Relaxed surfaces of KN2Ta4C3 (R-3m)

Miller indices refer to the conventional cell with roughly a = 3.1 Å, c = 41.9 Å. A slab's termination, or an adsorbate's site, needn't be the most stable one. Unless it was free, the lattice is the bulk crystal's, which may come from another functional.

A (0001) slab (6 C, 2 K, 4 N and 8 Ta atoms), relaxed in r2SCAN:
20
Lattice="3.1548 0 0 0 5.4643 0 0 0 29.6247" pbc="T T F"
K 0 0.032 7.897
N 0 1.798 9.903
N 1.577 4.562 9.87
Ta 0 3.566 10.859
Ta 1.577 0.869 10.958
C 1.577 2.736 12.218
C 0 5.451 12.237
Ta 0 1.855 13.55
Ta 1.577 4.571 13.525
C 1.577 0.911 14.812
C 0 3.643 14.812
Ta 1.577 2.715 16.1
Ta 0 5.431 16.075
C 0 1.835 17.388
C 1.577 4.549 17.406
Ta 1.577 0.952 18.667
Ta 0 3.72 18.766
N 0 0.024 19.722
N 1.577 2.724 19.755
K 0 1.789 21.728

A (1 0 -1 10) slab (15 C, 5 K, 10 N and 20 Ta atoms), relaxed in r2SCAN:
50
Lattice="3.1548 0 0 0 16.7558 0 0 0 25.4709" pbc="T T F"
K 1.577 6.258 7.642
N 0 8.778 7.798
Ta 1.577 9.965 8.136
C 0 11.638 8.067
C 0 14.706 8.128
C 0 1.057 8.189
Ta 1.577 13.144 8.272
Ta 1.577 16.249 8.384
Ta 1.577 2.558 8.497
N 0 4.002 8.461
N 1.577 10.049 10.093
C 1.577 13.037 10.35
K 0 7.766 10.371
Ta 0 11.511 10.372
Ta 0 0.982 10.539
Ta 0 4.249 10.526
Ta 0 14.595 10.46
C 1.577 16.172 10.463
C 1.577 2.59 10.558
N 1.577 5.559 10.708
N 0 11.555 12.449
Ta 1.577 12.984 12.568
C 0 0.953 12.735
K 1.577 9.331 12.735
C 0 14.551 12.697
Ta 1.577 16.121 12.693
Ta 1.577 2.541 12.778
C 0 4.111 12.774
Ta 1.577 5.678 12.903
N 0 7.107 13.022
N 1.577 13.102 14.763
Ta 0 0.924 14.932
Ta 0 14.413 14.945
C 1.577 16.072 14.913
C 1.577 2.49 15.008
Ta 0 4.067 15.011
C 1.577 5.624 15.121
Ta 0 7.151 15.099
K 0 10.896 15.1
N 1.577 8.613 15.378
N 0 14.659 17.01
Ta 1.577 16.103 16.974
Ta 1.577 2.412 17.087
Ta 1.577 5.518 17.199
C 0 0.848 17.282
C 0 3.955 17.343
Ta 1.577 8.696 17.335
C 0 7.024 17.404
N 0 9.883 17.673
K 1.577 12.404 17.829

A (10-17) slab (15 C, 5 K, 10 N and 20 Ta atoms), relaxed in r2SCAN with the first 19 atoms held:
50
Lattice="3.1548 0 0 -1.5774 15.442 0 0 0 28.0648" pbc="T T F"
Ta 0 5.315 11.845
C 1.577 6.877 12.137
Ta 0 8.431 12.432
N 1.577 9.783 12.819
K 0 12.058 12.788
N 1.577 14.333 12.757
Ta 1.577 0.243 13.144
C 0 1.798 13.439
Ta 1.577 3.36 13.731
C 0 4.901 14.032
Ta 1.577 6.443 14.334
C 0 8.004 14.626
Ta 1.577 9.559 14.921
N 1.577 0.019 15.245
N 0 10.911 15.308
K 1.577 13.186 15.277
Ta 0 1.371 15.633
C 1.577 2.926 15.928
Ta 0 4.488 16.22
K 0 11.065 5.947
N 1.577 12.504 7.521
Ta 0 13.568 8.23
C 1.577 15.157 8.451
Ta 1.577 1.16 8.895
C 0 2.707 9
Ta 1.577 4.179 9.497
C 0 5.747 9.546
K 1.577 10.782 9.905
Ta 1.577 7.194 10.099
N 0 13.211 10.152
N 0 8.58 10.314
Ta 1.577 14.618 10.705
C 1.577 0.688 10.929
Ta 0 2.212 11.279
C 1.577 3.766 11.542
C 1.577 6.03 16.518
Ta 0 7.574 16.779
C 1.577 9.117 17.136
Ta 0 10.66 17.373
N 0 1.236 17.736
N 1.577 12.017 17.892
Ta 1.577 2.611 17.963
K 0 14.514 18.387
C 0 4.052 18.512
Ta 1.577 5.621 18.565
C 0 7.084 19.048
Ta 1.577 8.655 19.166
C 0 10.046 19.572
Ta 1.577 11.725 19.86
N 0 12.704 20.42

A (10-14) slab (12 C, 4 K, 8 N and 16 Ta atoms), relaxed in r2SCAN:
40
Lattice="3.1548 0 0 0 14.5288 0 0 0 28.0666" pbc="T T F"
N 0 0.572 7.77
Ta 1.577 1.475 8.474
C 0 3.076 9.034
K 0 13.088 9.452
Ta 1.577 4.369 9.695
C 0 5.925 10.046
N 1.577 0.821 10.345
Ta 1.577 7.279 10.76
Ta 0 2.115 11.111
C 0 8.816 11.102
C 1.577 3.581 11.607
Ta 1.577 10.195 11.877
Ta 0 5.024 12.231
N 0 11.529 12.182
K 1.577 13.756 12.603
C 1.577 6.575 12.666
N 0 1.513 13.122
Ta 0 8.021 13.35
Ta 1.577 2.805 13.662
C 1.577 9.541 13.783
C 0 4.302 14.284
Ta 0 11.038 14.405
Ta 1.577 5.823 14.717
N 1.577 12.331 14.945
C 0 7.268 15.401
K 0 0.087 15.464
Ta 1.577 8.819 15.836
N 1.577 2.315 15.885
Ta 0 3.649 16.189
C 0 10.262 16.46
C 1.577 5.027 16.965
Ta 1.577 11.729 16.956
Ta 0 6.565 17.307
N 0 13.023 17.722
C 1.577 7.919 18.021
Ta 0 9.474 18.372
K 1.577 0.756 18.615
C 1.577 10.767 19.032
Ta 0 12.368 19.593
N 1.577 13.272 20.296
